YScIr (Pnma)

The starting structure is a guess, made by putting other elements into another crystal's structure, and relaxing or resizing it with learned potentials.

r2SCAN: meta-GGA DFT (our DFT code), gave the structure
HSE06: hybrid DFT (our DFT code), at the r2SCAN geometry
PBEsol: plane-wave DFT (our DFT code), relaxed for itself
PET-OMAD-S: machine-learned potential, relaxed for itself

Computing times, on virtual CPUs of a shared AMD EPYC server
Method | k-points | One run
r2SCAN (our DFT code) | 5×7×4 | 71 s on 1 CPU
r2SCAN (VASP) | 5×7×4 | not given
PBEsol (our DFT code) | 5×7×4 | 53 s on 1 CPU
MS-B86bl (VASP) | 5×7×4 | not given
r2SCAN+SOC (our DFT code) | 5×7×4 | 1.9 min on 4 CPUs
HSE06 (our DFT code) | 5×7×4 | 2.6 min on 8 CPUs
HISS (our DFT code) | 5×7×4 | 61 s on 8 CPUs
PET-OMAD-S | n/a | under 1 s on 1 CPU
One run is the wall time to compute the 12-atom cell from scratch, at fixed geometry with those k-points, plus any analysis of its bands, orbitals and charges, which differs between methods.

HSE06 tends to make a metal's bands too wide and its moments too large, so a GGA is often nearer to measurement. The density of states is a broadened average over interpolated bands, and can be 20% or more from the value at the Fermi level itself.

The crystal is orthorhombic (Pnma). Its primitive cell in extended XYZ format, in Å:
12
Lattice="7.1141 0 0 0 4.1828 0 0 0 8.8599" pbc="T T T"
Sc 4.563 1.046 0.567
Sc 2.551 3.137 8.293
Sc 6.108 3.137 4.997
Sc 1.006 1.046 3.863
Y 3.647 1.046 5.964
Y 3.467 3.137 2.896
Y 7.024 3.137 1.534
Y 0.09 1.046 7.326
Ir 5.429 1.046 3.497
Ir 1.686 3.137 5.363
Ir 5.243 3.137 7.927
Ir 1.872 1.046 0.933

Property | r2SCAN | HSE06 | PBEsol | PET-OMAD-S
Formation energy (eV/atom) | −0.869 | n/a | −0.755 | −0.765
Volume per atom (Å³) | 21.97 | n/a | 21.24 | 21.12
Bulk modulus (GPa) | n/a | n/a | 98 | 97
Density of states within 0.4 eV of E_F (states/eV per atom) | 0.81 | 0.61 | 0.96 | n/a
Shear modulus (GPa) | n/a | n/a | 17 | 20
Debye temperature from elasticity (K) | n/a | n/a | 175 | 188
Highest phonon at Γ (cm⁻¹) | n/a | n/a | 252 | 239

It has no band gap in r2SCAN. It has none in HSE06 or HISS either.

At 0 K, PBEsol finds no imaginary vibration at the zone centre.